Relaxed structures from a DFT study of Sb on B's site at the intrinsic stacking fault on (111) in BN (F-43m)

They can include metastable forms and reference structures, such as a clean host or a free molecule. Learned potentials proposed many of the starting structures, and made any amorphous part.

A guest at one site (B131N132Sb), relaxed in r2SCAN:
264
Lattice="7.6573 -4.4209 0 0 8.8419 0 0 0 22.9619" pbc="T T T"
N 2.447 -0.357 1.33
N 4.084 2.477 1.331
N 6.375 -2.203 1.54
N 5.122 -0.011 1.517
N 7.646 -0.001 1.54
N 6.427 2.214 1.531
N 1.167 2.272 1.491
N 2.556 4.424 1.53
N 7.655 4.414 1.53
N 5.158 4.481 1.533
N 1.249 6.553 1.533
N 3.848 6.588 1.532
B 5.155 1.489 2.05
B 3.891 3.781 2.017
B 1.222 8.001 2.017
B 5.123 -2.936 2.062
B 7.621 -2.948 2.068
B 3.839 -0.79 2.05
B 6.383 -0.739 2.059
B 7.656 1.45 2.062
B 1.257 3.714 2.068
B 6.393 3.693 2.062
B 2.55 5.877 2.062
Sb 2.783 1.339 2.175
N 1.277 -0.728 3.633
N 6.369 -0.731 3.639
N 7.653 1.478 3.64
N 3.82 3.678 3.633
N 6.378 3.691 3.635
N 2.544 5.892 3.635
N 5.098 5.894 3.64
N 7.633 -2.942 3.652
N 3.819 -0.76 3.658
N 5.118 1.491 3.658
N 1.258 3.7 3.652
N 2.431 1.542 4.062
B 5.095 -1.48 4.173
B 7.638 -1.464 4.171
B 3.833 0.733 4.232
B 6.38 0.746 4.173
B 5.104 2.952 4.168
B 7.649 2.952 4.162
B 1.264 5.171 4.167
B 3.819 5.161 4.162
B 6.363 5.159 4.167
B 2.547 7.364 4.168
B 1.204 0.744 4.285
B 2.509 3.004 4.285
N 5.099 -1.47 5.739
N 7.647 -1.469 5.739
N 6.374 0.738 5.739
N 7.642 2.949 5.734
N 5.093 2.954 5.737
N 1.266 5.17 5.739
N 3.818 5.168 5.734
N 6.364 5.159 5.739
N 2.54 7.373 5.737
N 1.221 0.716 5.815
N 3.837 0.731 5.786
N 2.542 3.004 5.815
B 3.82 -2.203 6.254
B 6.37 -2.208 6.258
B 2.536 -0.005 6.285
B 5.104 -0.001 6.277
B 7.649 0.007 6.258
B 1.256 2.221 6.294
B 3.824 2.225 6.285
B 6.37 2.212 6.254
B 5.09 4.427 6.257
B 7.625 4.412 6.292
B 2.543 4.452 6.292
B 1.262 6.639 6.257
N 3.82 -2.204 7.82
N 6.372 -2.208 7.821
N 2.542 0 7.835
N 5.103 0 7.832
N 7.65 0.004 7.821
N 1.262 2.217 7.84
N 3.822 2.217 7.835
N 6.37 2.213 7.82
N 2.543 4.442 7.841
N 5.092 4.425 7.821
N 7.633 4.417 7.841
N 1.265 6.638 7.821
B 7.643 -2.946 8.35
B 3.823 -0.735 8.345
B 6.376 -0.735 8.343
B 2.544 1.477 8.348
B 5.099 1.476 8.345
B 7.648 1.478 8.338
B 1.267 3.694 8.35
B 3.82 3.693 8.348
B 6.365 3.684 8.348
B 2.543 5.906 8.348
B 5.095 5.898 8.338
B 1.262 8.106 8.348
N 7.648 -2.946 9.904
N 3.823 -0.735 9.902
N 6.377 -0.736 9.901
N 2.546 1.476 9.903
N 5.099 1.475 9.902
N 7.65 1.476 9.898
N 1.269 3.689 9.904
N 3.822 3.689 9.903
N 6.37 3.684 9.904
N 2.546 5.902 9.904
N 5.098 5.897 9.898
N 1.268 8.107 9.903
B 2.546 -1.47 10.425
B 5.1 -1.472 10.422
B 7.651 -1.471 10.425
B 1.269 0.738 10.424
B 3.824 0.738 10.423
B 6.376 0.738 10.422
B 5.098 2.949 10.425
B 7.649 2.949 10.423
B 2.546 2.951 10.424
B 1.27 5.162 10.423
B 3.822 5.162 10.423
B 6.373 5.159 10.423
N 2.549 -1.472 11.993
N 5.102 -1.473 11.992
N 7.654 -1.473 11.993
N 1.273 0.737 11.992
N 3.826 0.737 11.992
N 6.378 0.737 11.992
N 2.549 2.948 11.992
N 5.101 2.947 11.993
N 7.653 2.947 11.992
N 1.273 5.159 11.992
N 3.825 5.159 11.992
N 6.377 5.158 11.992
B 7.654 -2.947 12.517
B 3.826 -0.737 12.517
B 6.379 -0.737 12.517
B 2.55 1.474 12.517
B 5.102 1.473 12.517
B 7.654 1.474 12.517
B 1.274 3.685 12.517
B 3.826 3.684 12.517
B 6.378 3.684 12.517
B 2.55 5.895 12.517
B 5.102 5.895 12.517
B 1.273 8.105 12.517
N 3.829 -0.738 14.085
N 6.381 -0.738 14.085
N 0 1.472 14.085
N 2.553 1.472 14.084
N 5.105 1.472 14.085
N 1.276 3.683 14.085
N 3.829 3.683 14.085
N 6.381 3.683 14.085
N 0 5.893 14.085
N 2.553 5.893 14.085
N 5.105 5.893 14.085
N 1.276 8.103 14.085
B 5.106 -1.476 14.605
B 1.278 0.735 14.605
B 3.83 0.735 14.605
B 6.382 0.735 14.605
B 0.001 2.945 14.605
B 2.554 2.945 14.605
B 5.106 2.945 14.605
B 1.277 5.156 14.605
B 3.83 5.156 14.605
B 6.382 5.156 14.605
B 0.001 7.366 14.605
B 2.553 7.366 14.605
N 6.385 -3.687 16.16
N 5.108 -1.477 16.161
N 1.281 0.734 16.16
N 3.833 0.733 16.161
N 6.385 0.733 16.161
N 0.003 2.944 16.162
N 2.556 2.943 16.16
N 5.109 2.944 16.161
N 1.279 5.154 16.16
N 3.832 5.154 16.16
N 0.004 7.365 16.16
N 2.556 7.365 16.161
B 6.385 -2.214 16.679
B 0.006 -0.003 16.676
B 2.557 -0.004 16.678
B 5.109 -0.004 16.678
B 1.281 2.206 16.678
B 3.833 2.206 16.678
B 6.386 2.207 16.678
B 0.004 4.417 16.679
B 2.556 4.415 16.676
B 5.109 4.418 16.678
B 1.28 6.627 16.678
B 3.833 6.627 16.678
N 6.387 -2.215 18.236
N 0.01 -0.003 18.23
N 2.56 -0.005 18.236
N 5.112 -0.005 18.235
N 1.283 2.205 18.235
N 3.836 2.204 18.236
N 6.389 2.206 18.235
N 0.005 4.416 18.236
N 2.558 4.412 18.23
N 5.113 4.417 18.234
N 1.282 6.624 18.234
N 3.835 6.625 18.235
B 3.837 3.678 18.75
B 6.395 3.683 18.746
B 2.559 5.881 18.746
B 1.284 8.099 18.75
B 3.838 -0.743 18.753
B 6.386 -0.741 18.754
B 0.007 1.47 18.75
B 2.561 1.467 18.754
B 5.113 1.467 18.753
B 1.282 3.678 18.75
B 0.007 5.889 18.754
B 5.112 5.889 18.754
N 3.839 -0.746 20.311
N 6.387 -0.742 20.314
N 0.008 1.471 20.308
N 2.561 1.467 20.314
N 5.117 1.467 20.311
N 1.282 3.676 20.308
N 3.842 3.677 20.305
N 6.405 3.686 20.296
N 0.009 5.888 20.315
N 2.561 5.871 20.296
N 5.114 5.888 20.315
N 1.287 8.095 20.305
B 6.395 -3.685 20.828
B 5.112 -1.481 20.836
B 1.281 0.73 20.823
B 3.839 0.73 20.835
B 6.39 0.732 20.836
B 0.003 2.944 20.827
B 2.559 2.944 20.823
B 5.14 2.952 20.803
B 1.283 5.144 20.828
B 3.84 5.145 20.828
B 2.564 7.333 20.803
B 0.016 7.363 20.828
N 5.165 2.968 22.33
N 2.563 7.304 22.33
N 6.398 -3.679 22.394
N 5.112 -1.483 22.4
N 7.656 -1.474 22.386
N 1.275 0.725 22.383
N 3.836 0.731 22.405
N 6.391 0.733 22.4
N 2.561 2.952 22.383
N 1.279 5.138 22.394
N 3.844 5.142 22.395
N 0.02 7.361 22.395
B 2.528 -0.095 22.836
B 3.897 2.277 22.836
B 6.386 -2.21 22.924
B 5.117 -0.008 22.924
B 1.266 2.215 22.891
B 6.409 2.21 22.911
B 0.001 4.415 22.924
B 2.56 4.417 22.918
B 5.136 4.433 22.909
B 1.281 6.596 22.909
B 3.841 6.605 22.911
B 0.006 8.835 22.918

A guest at one site (B131N132Sb), relaxed in r2SCAN:
264
Lattice="7.6573 -4.4209 0 0 8.8419 0 0 0 22.9619" pbc="T T T"
N 2.657 -0.356 1.329
N 1.02 2.478 1.329
N 6.334 -2.207 1.53
N 5.107 -0.006 1.528
N 7.604 0.061 1.532
N 6.386 2.219 1.538
N 3.938 2.273 1.49
N 2.548 4.425 1.528
N 5.115 4.421 1.538
N 7.639 4.41 1.515
N 1.257 6.588 1.53
N 3.855 6.554 1.532
B 7.607 -2.932 2.049
B 3.883 -0.841 2.015
B 1.214 3.782 2.015
B 1.265 8.053 2.049
B 6.368 -0.727 2.061
B 5.141 1.474 2.066
B 7.638 1.485 2.061
B 3.847 3.715 2.066
B 6.379 3.682 2.058
B 2.555 5.878 2.061
B 5.106 5.871 2.061
Sb 2.322 1.34 2.173
N 5.109 -2.943 3.638
N 3.828 -0.728 3.631
N 6.383 -0.73 3.634
N 1.284 3.678 3.631
N 6.393 3.69 3.638
N 0.006 5.895 3.638
N 2.56 5.892 3.634
N 7.643 -2.929 3.657
N 5.128 1.48 3.65
N 3.846 3.701 3.65
N 1.286 8.083 3.657
N 2.674 1.543 4.06
B 6.381 -3.674 4.172
B 2.558 -1.477 4.166
B 5.113 -1.469 4.16
B 1.271 0.733 4.23
B 6.399 0.739 4.165
B 0 2.953 4.166
B 5.124 2.958 4.169
B 1.285 5.161 4.16
B 3.84 5.171 4.165
B 0.009 7.362 4.172
B 3.9 0.745 4.284
B 2.596 3.005 4.284
N 6.387 -3.682 5.737
N 2.565 -1.469 5.735
N 5.12 -1.471 5.733
N 6.398 0.738 5.737
N 0.011 2.955 5.735
N 5.115 2.953 5.737
N 1.286 5.168 5.733
N 3.839 5.171 5.737
N 0.005 7.372 5.737
N 1.267 0.731 5.785
N 3.884 0.716 5.814
N 2.563 3.004 5.814
B 3.842 -2.202 6.255
B 6.392 -2.208 6.253
B 0 0 6.276
B 2.568 -0.005 6.283
B 5.137 -0.009 6.291
B 1.281 2.225 6.283
B 3.849 2.222 6.292
B 6.392 2.213 6.257
B 0.014 4.428 6.255
B 5.113 4.428 6.257
B 2.561 4.452 6.291
B 1.284 6.639 6.253
N 3.84 -2.203 7.82
N 6.392 -2.208 7.818
N 0.001 0 7.83
N 2.562 0.001 7.833
N 5.129 -0.004 7.84
N 1.282 2.218 7.833
N 3.843 2.218 7.838
N 6.389 2.213 7.82
N 0.012 4.426 7.82
N 2.562 4.443 7.84
N 5.112 4.426 7.82
N 1.284 6.638 7.818
B 5.114 -2.942 8.337
B 1.282 -0.734 8.344
B 3.842 -0.735 8.346
B 6.396 -0.736 8.346
B 0.005 1.476 8.344
B 2.561 1.478 8.347
B 5.119 1.475 8.348
B 1.285 3.694 8.346
B 3.838 3.695 8.348
B 6.386 3.686 8.342
B 0.009 5.899 8.337
B 2.561 5.907 8.346
N 5.111 -2.944 9.897
N 1.281 -0.734 9.9
N 3.837 -0.735 9.902
N 6.392 -0.736 9.902
N 0.005 1.476 9.9
N 2.559 1.477 9.901
N 5.113 1.476 9.902
N 1.283 3.689 9.902
N 3.835 3.69 9.902
N 6.385 3.686 9.899
N 0.007 5.898 9.897
N 2.559 5.903 9.902
B 6.386 -3.682 10.421
B 2.558 -1.47 10.424
B 5.112 -1.472 10.422
B 1.281 0.739 10.421
B 3.835 0.739 10.422
B 6.389 0.738 10.422
B 0.007 2.949 10.424
B 5.111 2.95 10.423
B 2.558 2.951 10.422
B 1.282 5.162 10.422
B 3.834 5.163 10.422
B 0.004 7.37 10.421
N 6.384 -3.683 11.99
N 2.555 -1.472 11.992
N 5.108 -1.473 11.991
N 1.279 0.738 11.99
N 3.832 0.738 11.991
N 6.385 0.738 11.991
N 0.004 2.948 11.992
N 2.555 2.949 11.991
N 5.108 2.948 11.991
N 1.279 5.16 11.991
N 3.832 5.16 11.991
N 0.002 7.369 11.99
B 5.107 -2.947 12.516
B 1.278 -0.736 12.516
B 3.831 -0.736 12.516
B 6.384 -0.736 12.516
B 0.002 1.474 12.516
B 2.554 1.474 12.515
B 5.107 1.474 12.516
B 1.278 3.685 12.516
B 3.831 3.685 12.516
B 6.383 3.685 12.515
B 0.002 5.895 12.516
B 2.555 5.896 12.516
N 7.656 -2.948 14.084
N 3.828 -0.738 14.084
N 6.381 -0.738 14.084
N 2.551 1.472 14.083
N 5.104 1.473 14.084
N 1.276 3.683 14.084
N 3.828 3.683 14.084
N 6.38 3.683 14.084
N -0.001 5.894 14.083
N 2.552 5.894 14.084
N 5.104 5.894 14.083
N 1.275 8.104 14.084
B 5.104 -1.475 14.604
B 7.656 -1.475 14.604
B 1.275 0.735 14.604
B 3.827 0.736 14.603
B 6.38 0.736 14.603
B 2.551 2.945 14.603
B 5.103 2.946 14.604
B 7.656 2.946 14.604
B 1.275 5.156 14.604
B 3.828 5.156 14.603
B 6.38 5.156 14.604
B 2.551 7.367 14.604
N 5.101 -1.476 16.159
N 7.653 -1.477 16.16
N 1.272 0.734 16.159
N 3.824 0.734 16.158
N 6.377 0.735 16.159
N 2.548 2.943 16.158
N 5.101 2.944 16.16
N 7.653 2.944 16.16
N 1.272 5.155 16.159
N 3.825 5.154 16.159
N 6.377 5.155 16.16
N 2.548 7.365 16.16
B 6.376 -2.214 16.677
B 2.547 -0.003 16.677
B 5.099 -0.002 16.674
B 7.652 -0.003 16.676
B 1.271 2.207 16.677
B 3.823 2.207 16.676
B 6.377 2.208 16.677
B 2.548 4.416 16.674
B 5.101 4.418 16.677
B 7.652 4.417 16.677
B 1.271 6.628 16.677
B 3.824 6.628 16.676
N 6.373 -2.215 18.234
N 2.544 -0.005 18.234
N 5.095 -0.002 18.228
N 7.649 -0.004 18.233
N 1.268 2.205 18.234
N 3.821 2.206 18.234
N 6.375 2.207 18.235
N 2.546 4.412 18.228
N 5.099 4.416 18.235
N 7.65 4.416 18.233
N 1.269 6.625 18.234
N 3.822 6.625 18.233
B 3.82 -0.742 18.748
B 6.366 -0.737 18.744
B 5.097 1.47 18.749
B 1.268 3.679 18.748
B 3.822 3.678 18.749
B 2.545 5.881 18.744
B 7.649 -2.954 18.752
B 2.544 1.468 18.752
B 7.65 1.469 18.752
B 6.375 3.68 18.753
B 5.097 5.889 18.752
B 1.267 8.1 18.752
N 7.645 -2.953 20.309
N 3.817 -0.746 20.303
N 6.357 -0.734 20.294
N 2.543 1.468 20.313
N 5.096 1.471 20.307
N 7.647 1.468 20.313
N 1.263 3.678 20.303
N 3.823 3.677 20.307
N 6.375 3.68 20.313
N 2.543 5.871 20.294
N 5.095 5.888 20.313
N 1.265 8.096 20.309
B 5.089 -1.478 20.826
B 7.622 -1.468 20.802
B 1.266 0.73 20.833
B 3.823 0.731 20.822
B 6.367 0.736 20.826
B 2.545 2.945 20.822
B 5.102 2.945 20.825
B 7.65 2.941 20.834
B 1.265 5.145 20.826
B 3.822 5.145 20.826
B 6.372 5.154 20.834
B 2.54 7.334 20.802
N 7.597 -1.452 22.328
N 2.541 7.304 22.328
N 5.084 -1.481 22.393
N 1.269 0.732 22.403
N 3.829 0.726 22.381
N 6.364 0.743 22.392
N 5.106 2.947 22.384
N 7.65 2.939 22.399
N 2.543 2.952 22.381
N 1.26 5.143 22.393
N 3.825 5.139 22.392
N 6.371 5.155 22.399
B 2.577 -0.094 22.834
B 1.207 2.278 22.834
B 6.353 -2.21 22.909
B 5.098 -0.006 22.917
B 7.625 0.012 22.907
B 3.838 2.216 22.89
B 6.376 2.211 22.922
B 2.545 4.417 22.917
B 5.104 4.415 22.922
B 7.645 4.413 22.922
B 1.263 6.606 22.909
B 3.824 6.597 22.907

A guest at one site (B131N132Sb), relaxed in r2SCAN:
264
Lattice="7.6573 -4.4209 0 0 8.8419 0 0 0 22.9619" pbc="T T T"
Sb 0.001 0.266 0.089
N 2.544 -0.005 1.547
N 3.835 2.204 1.55
N 5.114 4.416 1.547
N 3.824 6.625 1.55
N 6.358 -2.209 1.573
N 5.103 -0.007 1.554
N 1.3 2.212 1.573
N 6.376 2.186 1.566
N 0.001 4.406 1.554
N 2.555 4.414 1.554
N 1.283 6.607 1.566
N 0.001 8.701 1.976
B 3.828 -0.747 2.076
B 6.373 -0.743 2.088
B 0.001 1.479 2.146
B 2.558 1.47 2.082
B 5.099 1.456 2.081
B 1.286 3.678 2.088
B 3.83 3.674 2.076
B 0.001 5.872 2.085
B 2.56 5.877 2.081
B 5.1 5.891 2.082
B 6.353 3.617 2.2
B 1.305 8.038 2.2
N 3.834 -0.752 3.649
N 3.825 3.669 3.649
N 6.383 -0.744 3.653
N 0.001 1.483 3.701
N 2.554 1.459 3.651
N 5.099 1.457 3.653
N 6.337 3.646 3.73
N 1.276 3.677 3.653
N 0.001 5.882 3.653
N 2.56 5.878 3.653
N 5.104 5.88 3.651
N 1.322 8.067 3.73
B 5.109 -1.485 4.169
B 1.288 0.725 4.199
B 3.828 0.72 4.171
B 6.379 0.725 4.173
B 0.001 2.946 4.192
B 2.55 2.936 4.169
B 5.082 2.923 4.207
B 1.279 5.146 4.173
B 3.83 5.141 4.171
B 6.37 5.146 4.199
B 0.001 7.344 4.208
B 2.576 7.344 4.207
N 5.108 -1.485 5.734
N 1.281 0.727 5.749
N 3.828 0.723 5.736
N 6.38 0.727 5.736
N 0.001 2.945 5.746
N 2.551 2.936 5.734
N 1.278 5.148 5.736
N 3.831 5.144 5.736
N 6.378 5.148 5.749
N 5.091 2.927 5.756
N 2.568 7.348 5.756
N 0.001 7.351 5.754
B 6.382 -2.217 6.26
B 2.558 -0.013 6.263
B 5.105 -0.011 6.253
B 1.277 2.203 6.26
B 3.822 2.196 6.262
B 6.377 2.196 6.264
B 0.001 4.414 6.258
B 2.553 4.41 6.253
B 5.101 4.407 6.263
B 1.282 6.617 6.264
B 3.836 6.617 6.262
B 0.001 8.831 6.263
N 6.382 -2.217 7.817
N 2.554 -0.009 7.818
N 5.105 -0.008 7.813
N 1.277 2.204 7.817
N 3.825 2.2 7.819
N 6.38 2.201 7.819
N 0.001 4.416 7.816
N 2.553 4.413 7.813
N 5.104 4.412 7.818
N 1.279 6.622 7.819
N 3.834 6.621 7.819
N 0.001 8.834 7.818
B 3.831 -0.745 8.333
B 6.382 -0.743 8.332
B 0.001 1.468 8.333
B 2.552 1.466 8.335
B 5.103 1.465 8.334
B 1.277 3.678 8.332
B 3.827 3.676 8.333
B 6.381 3.676 8.334
B 0.001 5.887 8.335
B 2.555 5.886 8.334
B 5.107 5.887 8.335
B 1.278 8.097 8.334
N 3.83 -0.742 9.89
N 6.382 -0.741 9.889
N 0.001 1.47 9.89
N 2.552 1.469 9.891
N 5.105 1.469 9.89
N 1.277 3.68 9.889
N 3.828 3.679 9.89
N 6.381 3.68 9.89
N 0.001 5.89 9.891
N 2.554 5.89 9.89
N 5.106 5.89 9.891
N 1.277 8.1 9.89
B 5.106 -1.477 10.412
B 1.277 0.733 10.412
B 3.829 0.733 10.412
B 6.381 0.733 10.412
B 0.001 2.944 10.411
B 2.552 2.944 10.412
B 5.105 2.944 10.411
B 1.277 5.154 10.412
B 3.83 5.154 10.412
B 6.382 5.154 10.412
B 0.001 7.365 10.412
B 2.553 7.364 10.411
N 6.382 -3.684 11.981
N 2.553 -1.474 11.98
N 5.106 -1.474 11.981
N 1.277 0.737 11.981
N 3.829 0.737 11.981
N 6.382 0.737 11.98
N 0.001 2.947 11.98
N 2.553 2.947 11.981
N 5.105 2.947 11.98
N 1.277 5.158 11.98
N 3.829 5.157 11.981
N 0.001 7.368 11.98
B 5.105 -2.947 12.506
B 1.276 -0.736 12.505
B 3.829 -0.736 12.505
B 6.382 -0.736 12.505
B 0.001 1.475 12.505
B 2.553 1.474 12.506
B 5.106 1.474 12.505
B 1.277 3.685 12.505
B 3.829 3.685 12.505
B 6.382 3.685 12.505
B 0.001 5.895 12.505
B 2.553 5.895 12.505
N 5.105 -2.943 14.074
N 1.276 -0.732 14.072
N 3.829 -0.733 14.073
N 6.382 -0.733 14.074
N 0.001 1.478 14.074
N 2.553 1.478 14.074
N 5.106 1.477 14.073
N 1.277 3.688 14.074
N 3.829 3.688 14.073
N 6.382 3.689 14.072
N 0.001 5.898 14.074
N 2.552 5.898 14.073
B 6.382 -3.679 14.594
B 2.551 -1.468 14.591
B 5.105 -1.469 14.594
B 1.276 0.742 14.594
B 3.83 0.741 14.593
B 6.382 0.741 14.594
B 0.001 2.952 14.594
B 2.553 2.952 14.594
B 5.107 2.953 14.591
B 1.277 5.162 14.594
B 3.828 5.162 14.593
B 0.001 7.374 14.593
N 2.549 -1.465 16.144
N 5.104 -1.465 16.15
N 3.831 0.745 16.148
N 0.001 2.955 16.149
N 2.554 2.956 16.15
N 5.109 2.956 16.144
N 3.828 5.166 16.148
N 0.001 7.376 16.15
N 6.382 -3.676 16.15
N 1.276 0.745 16.15
N 6.382 0.743 16.151
N 1.276 5.164 16.151
B 3.822 -2.198 16.661
B 6.382 -2.201 16.668
B 0.001 0.009 16.668
B 2.553 0.009 16.664
B 5.106 0.008 16.669
B 1.276 2.22 16.668
B 3.837 2.222 16.661
B 6.383 2.218 16.665
B 0.001 4.427 16.669
B 2.553 4.429 16.669
B 5.105 4.43 16.664
B 1.275 6.639 16.665
N 3.814 -2.192 18.21
N 6.38 -2.198 18.225
N 0.001 0.01 18.229
N 2.555 0.014 18.22
N 5.106 0.011 18.229
N 1.279 2.223 18.225
N 3.844 2.229 18.21
N 6.384 2.218 18.223
N 0.001 4.427 18.229
N 2.553 4.432 18.229
N 5.103 4.435 18.22
N 1.274 6.639 18.223
B 5.082 -2.92 18.718
B 1.279 -0.73 18.738
B 3.825 -0.721 18.742
B 0.001 1.485 18.749
B 2.576 1.5 18.718
B 5.113 1.485 18.742
B 3.834 3.699 18.742
B 6.38 3.691 18.738
B 0.001 5.897 18.741
B 2.546 5.906 18.742
B 6.38 -0.728 18.75
B 1.278 3.693 18.75
N 5.056 -2.907 20.244
N 2.602 1.514 20.244
N 1.286 -0.732 20.297
N 3.824 -0.717 20.309
N 6.378 -0.727 20.315
N 0.001 1.482 20.319
N 5.12 1.485 20.308
N 1.28 3.694 20.315
N 3.834 3.704 20.309
N 6.372 3.689 20.297
N 0.001 5.893 20.3
N 2.539 5.906 20.308
B 2.554 -1.466 20.833
B 5.09 -1.45 20.825
B 6.386 0.74 20.838
B 1.37 0.762 20.75
B 3.856 0.757 20.823
B 0.001 2.961 20.838
B 2.568 2.971 20.825
B 5.104 2.955 20.833
B 1.273 5.161 20.838
B 3.802 5.178 20.823
B 6.288 5.183 20.75
B 0.001 7.356 20.806
N 1.637 0.824 22.207
N 6.022 5.245 22.207
N 2.559 -1.473 22.406
N 5.078 -1.436 22.408
N 6.387 0.727 22.416
N 3.909 0.752 22.41
N 5.1 2.948 22.406
N 0 2.967 22.393
N 2.58 2.985 22.408
N 1.272 5.148 22.416
N 3.75 5.173 22.41
N 0.001 7.241 22.368
B 6.342 -2.175 22.926
B 2.669 0.004 22.893
B 5.126 0.01 22.939
B 1.316 2.245 22.927
B 3.844 2.216 22.939
B 6.364 2.178 22.944
B 0.001 4.423 22.936
B 2.533 4.43 22.939
B 4.989 4.425 22.893
B 1.294 6.599 22.944
B 3.814 6.637 22.939
